Relaxed structures: Im-3m Li(100) on Fd-3m LaRh2(100)

5 cells of Li(100) on 2 of LaRh2(100), with [012] along [001]; the film is strained by −1.8% and −1.8% in the plane and +3.6% along its normal. The learned potential PET-MAD placed the film on the substrate, for up to three pairs of terminations. DFT then relaxed up to 6 Å on each side of the interface, with the rest of the substrate held and the rest of the film rigid, and the same atoms of each slab alone.

The interface (La14Li35Rh28), relaxed in r2SCAN+rVV10:
77
Lattice="5.3938 5.3938 0 -5.3938 5.3938 0 0 0 38.4" pbc="T T F"
La -0.006 2.683 7.271
La -0.006 8.077 7.271
Rh -2.695 4.1 8.139
Rh 2.699 4.1 8.139
Rh -2.698 6.669 8.149
Rh 2.696 6.669 8.149
La -0.004 5.382 9.138
La -0.004 10.775 9.138
Rh -1.351 2.69 9.958
Rh 1.351 2.692 9.957
Rh -1.351 8.084 9.958
Rh 1.351 8.086 9.957
La -2.699 5.392 10.988
La 2.695 5.392 10.988
Rh 0.001 1.346 11.886
Rh 0.001 4.036 11.891
Rh 0.001 6.74 11.886
Rh 0.001 9.43 11.891
La -2.697 2.697 12.855
La 2.697 2.697 12.855
Rh -4.045 5.394 13.809
Rh -1.349 5.394 13.809
Rh 1.349 5.394 13.809
Rh 4.045 5.394 13.809
La -0.025 2.695 14.761
La 0.026 8.089 14.756
Rh 2.703 4.052 15.677
Rh -2.696 6.732 15.677
Rh -2.702 4.043 15.756
Rh 2.69 6.736 15.756
La 0.01 5.401 16.627
La -0.005 10.777 16.628
Rh 1.375 2.705 17.532
Rh -1.38 8.084 17.54
Rh -1.303 2.681 17.675
Rh 1.293 8.078 17.699
La -2.694 5.324 18.576
La 2.702 5.459 18.612
Rh 0.255 1.28 19.439
Rh 0.223 4.123 19.429
Rh -0.285 6.663 19.484
Rh -0.274 9.52 19.468
Li -2.688 8.074 19.852
Li -1.498 2.694 20.348
Li 1.425 8.089 20.354
Li -4.098 5.259 21.525
Li 1.243 5.439 21.519
Li 0.777 2.722 21.584
Li 4.25 5.672 21.619
Li -1.311 5.136 21.702
Li -0.809 8.097 21.742
Li 2.318 7.695 22.942
Li -3.103 7.044 23.949
Li 3.016 4.801 24.046
Li -0.742 2.876 24.098
Li -0.006 6.12 24.223
Li 0.778 9.531 24.19
Li -0.027 0.68 25.919
Li 1.051 3.916 25.919
Li -2.185 4.995 25.919
Li 2.13 7.153 25.919
Li -1.106 8.231 25.919
Li -1.107 2.84 27.663
Li 3.208 4.997 27.663
Li -0.028 6.076 27.663
Li -3.264 7.155 27.663
Li 1.051 9.312 27.663
Li -0.026 0.686 29.418
Li 1.052 3.922 29.418
Li -2.184 5.001 29.418
Li 2.131 7.158 29.418
Li -1.105 8.237 29.418
Li -1.105 2.843 31.326
Li 3.21 5 31.326
Li -0.027 6.079 31.326
Li -3.263 7.158 31.326
Li 1.052 9.316 31.326

The strained slab of Im-3m Li(100) alone (Li35), relaxed in r2SCAN+rVV10:
35
Lattice="5.3938 5.3938 0 -5.3938 5.3938 0 0 0 24" pbc="T T F"
Li -1.121 2.768 6.372
Li 3.194 4.925 6.372
Li -0.042 6.004 6.372
Li -3.278 7.083 6.372
Li 1.037 9.24 6.372
Li -0.042 0.609 8.405
Li 1.037 3.845 8.405
Li -2.2 4.924 8.405
Li 2.116 7.082 8.405
Li -1.121 8.16 8.405
Li -1.121 2.765 10.288
Li 3.194 4.923 10.288
Li -0.042 6.002 10.288
Li -3.279 7.08 10.288
Li 1.037 9.238 10.288
Li -0.042 0.607 12
Li 1.036 3.843 12
Li -2.2 4.922 12
Li 2.115 7.079 12
Li -1.121 8.158 12
Li -1.122 2.766 13.744
Li 3.193 4.924 13.744
Li -0.043 6.003 13.744
Li -3.279 7.081 13.744
Li 1.036 9.239 13.744
Li -0.041 0.613 15.499
Li 1.037 3.849 15.499
Li -2.199 4.928 15.499
Li 2.116 7.085 15.499
Li -1.12 8.164 15.499
Li -1.12 2.77 17.407
Li 3.195 4.927 17.407
Li -0.042 6.006 17.407
Li -3.278 7.085 17.407
Li 1.037 9.242 17.407

The interface (La14Li35Rh28), relaxed in r2SCAN+rVV10:
77
Lattice="5.3938 5.3938 0 -5.3938 5.3938 0 0 0 38.4" pbc="T T F"
Rh -2.634 6.378 7.188
Rh 2.76 6.378 7.188
La -0.031 0.094 7.479
La -0.031 5.488 7.479
Rh 1.351 2.643 8.719
Rh -1.355 2.663 8.74
Rh 1.351 8.037 8.719
Rh -1.355 8.057 8.74
La -2.712 5.227 9.616
La 2.682 5.227 9.616
Rh -0.004 1.339 10.545
Rh 0.004 4.075 10.529
Rh -0.004 6.732 10.545
Rh 0.004 9.469 10.529
La -2.701 7.997 11.517
La 2.693 7.997 11.517
Rh -4.045 5.394 12.484
Rh -1.349 5.394 12.484
Rh 1.349 5.394 12.484
Rh 4.045 5.394 12.484
La 0 2.697 13.438
La 0 8.091 13.438
Rh -2.697 4.045 14.391
Rh 2.697 4.045 14.391
Rh -2.697 6.742 14.391
Rh 2.697 6.742 14.391
La -5.367 5.391 15.283
La 0.021 5.374 15.289
Rh -1.332 2.708 16.315
Rh 1.348 2.679 16.302
Rh -1.34 8.091 16.275
Rh 1.345 8.068 16.301
La -2.614 5.347 17.179
La 2.757 5.414 17.167
Rh -0.03 6.691 18.122
Rh 0.003 1.253 18.156
Rh 0.022 9.421 18.156
Rh 0.071 4.002 18.291
La 2.571 2.674 19.023
La -2.674 2.7 19.182
Rh -3.819 5.328 19.97
Rh 1.583 5.676 19.963
Li 4.211 5.132 20.187
Li -1.058 5.389 20.205
Li 0.098 8.063 20.381
Li 0.013 1.943 20.655
Li 1.175 4.09 21.817
Li -2.918 6.801 22.07
Li 2.829 6.223 22.318
Li 0.712 10.069 22.293
Li -1.901 3.903 22.4
Li -0.001 6.612 22.576
Li -1.62 8.993 23.929
Li -0.194 1.724 23.984
Li 1.741 8.025 24.403
Li 0.688 4.688 24.517
Li -2.488 5.763 24.535
Li 1.782 2.585 26.021
Li -1.454 3.663 26.021
Li -4.691 4.742 26.021
Li 2.861 5.821 26.021
Li -0.376 6.9 26.021
Li -0.376 1.508 27.765
Li 0.703 4.744 27.765
Li -2.534 5.823 27.765
Li 1.781 7.98 27.765
Li -1.455 9.059 27.765
Li 1.783 2.59 29.52
Li -1.453 3.669 29.52
Li -4.689 4.748 29.52
Li 2.862 5.827 29.52
Li -0.374 6.905 29.52
Li -0.375 1.511 31.428
Li 0.704 4.747 31.428
Li -2.532 5.826 31.428
Li 1.783 7.984 31.428
Li -1.453 9.062 31.428

The interface (La14Li35Rh28), relaxed in r2SCAN+rVV10:
77
Lattice="5.3938 5.3938 0 -5.3938 5.3938 0 0 0 38.4" pbc="T T F"
Rh -2.697 4.061 7.29
Rh 2.697 4.061 7.29
Rh -2.696 6.709 7.295
Rh 2.698 6.709 7.295
La -0.008 5.398 7.672
La 5.386 5.398 7.672
Rh -1.293 2.695 9.002
Rh 1.292 2.694 8.999
Rh -1.293 8.089 9.002
Rh 1.292 8.088 8.999
La -2.702 5.391 9.888
La 2.692 5.391 9.888
Rh -0.003 1.316 10.868
Rh 0 4.071 10.872
Rh -0.003 6.71 10.868
Rh 0 9.465 10.872
La 2.695 2.696 11.793
La 2.695 8.09 11.793
Rh -4.045 5.394 12.804
Rh -1.349 5.394 12.804
Rh 1.349 5.394 12.804
Rh 4.045 5.394 12.804
La 0 2.697 13.758
La 0 8.091 13.758
Rh -2.699 4.041 14.71
Rh 2.697 4.038 14.705
Rh -2.699 6.748 14.709
Rh 2.69 6.75 14.706
La -0.027 5.399 15.57
La 5.38 5.391 15.57
Rh -1.314 2.692 16.618
Rh 1.352 2.699 16.647
Rh -1.318 8.089 16.633
Rh 1.349 8.097 16.661
La -2.737 5.394 17.414
La 2.656 5.397 17.388
Rh 0.016 1.324 18.55
Rh -0.006 4.075 18.541
Rh 0.006 6.717 18.546
Rh -0.009 9.478 18.54
La -2.512 2.721 19.264
La -2.606 8.071 19.268
Li 1.272 5.273 20.47
Li 4.127 5.463 20.48
Li -1.148 5.359 20.656
Li -4.166 5.464 20.656
Li 0.149 8.109 20.818
Li 0.088 2.672 21.338
Li -2.996 3.887 22.623
Li -2.001 7.09 22.618
Li 1.693 6.361 22.724
Li 4.326 4.602 22.858
Li 1.962 3.717 23.897
Li -1.538 1.869 24.032
Li -0.736 4.948 24.014
Li -4.166 6.024 24.061
Li 0.263 8.118 24.286
Li 0.255 2.777 25.874
Li -2.981 3.856 25.874
Li 4.57 4.934 25.874
Li 1.334 6.013 25.874
Li -1.903 7.092 25.874
Li 2.412 3.858 27.618
Li -0.824 4.936 27.618
Li -4.061 6.015 27.618
Li 3.491 7.094 27.618
Li 0.254 8.173 27.618
Li 0.256 2.783 29.373
Li -2.98 3.861 29.373
Li 4.571 4.94 29.373
Li 1.335 6.019 29.373
Li -1.901 7.098 29.373
Li 2.413 3.861 31.281
Li -0.823 4.94 31.281
Li -4.059 6.019 31.281
Li 3.492 7.097 31.281
Li 0.256 8.176 31.281
